Relaxed surfaces of YFeNiSi2 (I-4m2)

Miller indices refer to the conventional cell with roughly a = 3.9 Å, c = 9.7 Å. A slab's termination, or an adsorbate's site, needn't be the most stable one. Unless it was free, the lattice is the bulk crystal's, which may come from another functional.

A (001) slab (6 Fe, 6 Ni, 12 Si and 6 Y atoms), relaxed in r2SCAN with the first 10 atoms held:
30
Lattice="5.6156 0 0 0 5.6069 0 0 0 28.421" pbc="T T F"
Si 2.808 0 12.437
Si 0 2.803 12.437
Ni 1.404 1.402 13.59
Fe 4.212 1.402 13.59
Fe 1.404 4.205 13.59
Ni 4.212 4.205 13.59
Si 0 0 14.744
Si 2.808 2.803 14.744
Y 2.808 0 15.984
Y 0 2.803 15.984
Si 0 0 7.778
Si 2.808 2.803 7.778
Fe 1.404 1.402 8.821
Ni 4.212 1.402 8.831
Ni 1.404 4.205 8.831
Fe 4.212 4.205 8.821
Si 2.808 0 9.971
Si 0 2.803 9.971
Y 0 0 11.205
Y 2.808 2.803 11.205
Si 0 0 17.215
Si 2.808 2.803 17.215
Fe 1.404 1.402 18.399
Ni 4.212 1.402 18.375
Ni 1.404 4.205 18.375
Fe 4.212 4.205 18.399
Si 2.808 0 19.611
Si 0 2.803 19.611
Y 0 0 20.489
Y 2.808 2.803 20.489

A (001) slab (12 Fe, 12 Ni, 24 Si and 12 Y atoms, net moment 0.6 μB), relaxed in r2SCAN:
60
Lattice="5.6069 0 0 0 11.2313 0 0 0 29.6614" pbc="T T F"
Y 2.799 5.621 7.956
Y 0.004 8.418 7.956
Si 5.602 5.639 8.794
Si 2.808 8.4 8.794
Si 2.763 2.836 8.964
Si 0.041 11.203 8.964
Fe 4.205 1.404 10.015
Fe 1.333 4.205 10.032
Ni 4.238 4.199 10.04
Fe 4.205 7.02 10.043
Fe 1.47 9.834 10.032
Ni 4.173 9.84 10.04
Ni 1.402 1.404 10.071
Ni 1.402 7.02 10.063
Si 2.802 0.007 11.231
Si 0.002 2.801 11.231
Si 2.81 5.602 11.182
Si 5.6 8.438 11.182
Y 2.815 2.812 12.428
Y 0.016 5.627 12.431
Y 2.788 8.412 12.431
Y 5.596 11.227 12.428
Si 2.793 0.007 13.68
Si 0.01 2.801 13.68
Si 2.815 5.603 13.668
Si 5.595 8.436 13.668
Ni 4.205 1.404 14.838
Ni 1.408 4.212 14.831
Fe 4.215 4.212 14.831
Fe 1.402 7.02 14.804
Ni 4.205 7.02 14.823
Ni 1.396 9.827 14.831
Fe 4.196 9.827 14.831
Fe 1.402 1.404 14.858
Si 2.815 2.82 15.994
Si 0.01 5.622 15.981
Si 2.793 8.417 15.981
Si 5.595 11.219 15.994
Y 2.788 0.011 17.23
Y 0.016 2.797 17.23
Y 2.815 5.612 17.233
Y 5.596 8.427 17.233
Si 0.002 5.622 18.43
Si 2.802 8.417 18.43
Si 2.81 2.822 18.48
Si 5.6 11.217 18.48
Ni 1.402 1.404 19.598
Fe 4.205 1.404 19.618
Fe 1.333 4.218 19.629
Ni 4.238 4.224 19.621
Ni 1.402 7.02 19.59
Fe 4.205 7.02 19.646
Fe 1.47 9.821 19.629
Ni 4.173 9.815 19.621
Si 2.763 5.588 20.697
Si 0.041 8.451 20.697
Si 2.808 0.023 20.867
Si 5.602 2.785 20.867
Y 0.004 0.005 21.705
Y 2.799 2.803 21.705

A (103) slab (10 Fe, 10 Ni, 20 Si and 10 Y atoms), relaxed in r2SCAN with the first 14 atoms held:
50
Lattice="7.9356 0 0 1.9931 7.638 0 0 0 26.4907" pbc="T T F"
Ni 1.984 4.501 11.38
Ni 5.952 4.501 11.38
Fe 3.965 2.955 12.624
Fe 7.932 2.955 12.624
Si 3.962 0.686 12.968
Si 7.929 0.686 12.968
Y 3.968 6.001 13.245
Y 7.936 6.001 13.245
Si 1.981 3.677 13.522
Si 5.949 3.677 13.522
Ni 1.978 1.409 13.867
Ni 5.946 1.409 13.867
Fe 1.984 7.501 15.11
Fe 5.952 7.501 15.11
Fe 1.984 1.447 7.74
Fe 5.952 1.447 7.74
Si 3.972 6.811 8.051
Si 7.94 6.811 8.051
Y 1.988 4.617 8.397
Y 5.956 4.617 8.397
Si 3.966 2.325 8.498
Si 7.934 2.325 8.498
Ni 3.964 0 8.853
Ni 7.932 0 8.853
Fe 3.974 6.049 10.172
Fe 7.942 6.049 10.172
Si 3.968 3.772 10.478
Si 7.935 3.772 10.478
Y 1.98 1.459 10.719
Y 5.947 1.459 10.719
Si 1.989 6.781 11.011
Si 5.957 6.781 11.011
Si 1.98 5.235 15.449
Si 5.948 5.235 15.449
Y 3.964 2.905 15.734
Y 7.932 2.905 15.734
Si 1.976 0.595 16.026
Si 5.944 0.595 16.026
Ni 3.962 5.941 16.337
Ni 7.93 5.941 16.337
Fe 1.99 4.408 17.644
Fe 5.958 4.408 17.644
Si 1.993 2.054 18.051
Si 5.961 2.054 18.051
Y 1.986 7.452 18.135
Y 5.954 7.452 18.135
Ni 3.977 2.981 18.502
Ni 7.945 2.981 18.502
Si 3.973 5.242 18.531
Si 7.941 5.242 18.531

A (105) slab (12 Fe, 12 Ni, 24 Si and 12 Y atoms), relaxed in r2SCAN with the first 24 atoms held:
60
Lattice="7.9356 0 0 -1.9685 11.0142 0 0 0 25.3924" pbc="T T F"
Si 1.981 1.835 10.844
Si 5.949 1.835 10.844
Y 0 4.161 11.099
Y 3.968 4.161 11.099
Si 1.987 6.487 11.354
Si 5.955 6.487 11.354
Fe 1.99 8.775 11.53
Fe 5.958 8.775 11.53
Ni 0.003 6.988 12.392
Ni 3.971 6.988 12.392
Si 0.006 9.276 12.569
Si 3.974 9.276 12.569
Y -0.006 0.588 12.824
Y 3.962 0.588 12.824
Si 1.981 2.914 13.078
Si 5.949 2.914 13.078
Fe 1.984 5.202 13.255
Fe 5.952 5.202 13.255
Ni -0.003 3.415 14.117
Ni 3.965 3.415 14.117
Si 0 5.703 14.293
Si 3.968 5.703 14.293
Y 1.987 8.029 14.548
Y 5.955 8.029 14.548
Y 1.982 0.439 7.931
Y 5.95 0.439 7.931
Si 0 2.541 7.933
Si 3.968 2.541 7.933
Fe 0.001 4.822 8.179
Fe 3.968 4.822 8.179
Ni 1.985 3.165 8.934
Ni 5.953 3.165 8.934
Si 1.983 5.504 9.111
Si 5.95 5.504 9.111
Y 0.006 7.752 9.504
Y 3.974 7.752 9.504
Si 1.993 10.009 9.553
Si 5.961 10.009 9.553
Fe -0.003 1.31 9.845
Fe 3.965 1.31 9.845
Ni 0.009 10.548 10.663
Ni 3.977 10.548 10.663
Si 0.008 10.353 14.796
Si 3.975 10.353 14.796
Fe 1.977 1.605 15.021
Fe 5.945 1.605 15.021
Ni 1.992 10.876 15.805
Ni 5.96 10.876 15.805
Si -0.005 2.151 16.028
Si 3.962 2.151 16.028
Y 1.981 4.443 16.152
Y 5.948 4.443 16.152
Si 0.003 6.671 16.61
Si 3.971 6.671 16.61
Fe 0.005 9.059 16.682
Fe 3.973 9.059 16.682
Ni 1.988 7.387 17.281
Ni 5.956 7.387 17.281
Si 1.989 9.568 17.599
Si 5.957 9.568 17.599

A (116) slab (8 Fe, 8 Ni, 16 Si and 8 Y atoms), relaxed in r2SCAN:
40
Lattice="5.6156 0 0 0 9.6774 0 0 0 25.6253" pbc="T T F"
Si 2.83 4.306 7.736
Fe 1.391 2.531 7.937
Si 2.818 0.658 8.195
Ni 4.111 2.524 8.17
Y 2.813 7.322 8.154
Si 0.009 6.851 8.988
Y 0.008 0.143 9.337
Ni 1.368 4.994 9.336
Fe 4.285 5.007 9.314
Si 0 3.182 9.682
Si 2.815 9.24 10.405
Y 2.81 2.575 10.739
Fe 1.395 7.436 10.738
Ni 4.219 7.434 10.745
Si 2.809 5.646 11.005
Si 0.002 1.947 11.807
Ni 1.41 0.161 12.126
Fe 4.219 0.157 12.135
Y 5.608 5.019 12.109
Si 0.004 8.05 12.463
Si 2.812 4.406 13.162
Fe 1.411 2.621 13.491
Ni 4.218 2.617 13.5
Y 2.8 7.436 13.517
Si 2.81 0.831 13.818
Si 0.001 6.81 14.621
Y 0.002 0.203 14.887
Ni 1.411 5.021 14.88
Fe 4.203 5.019 14.887
Si 0.007 3.215 15.221
Si 2.807 9.273 15.944
Y 2.816 2.635 16.289
Fe 1.478 7.448 16.312
Ni 4.176 7.461 16.29
Si 2.817 5.605 16.638
Si 0.011 2.12 17.43
Ni 1.303 0.254 17.456
Y 0.006 5.134 17.472
Fe 4.198 0.247 17.689
Si 0.022 8.149 17.889
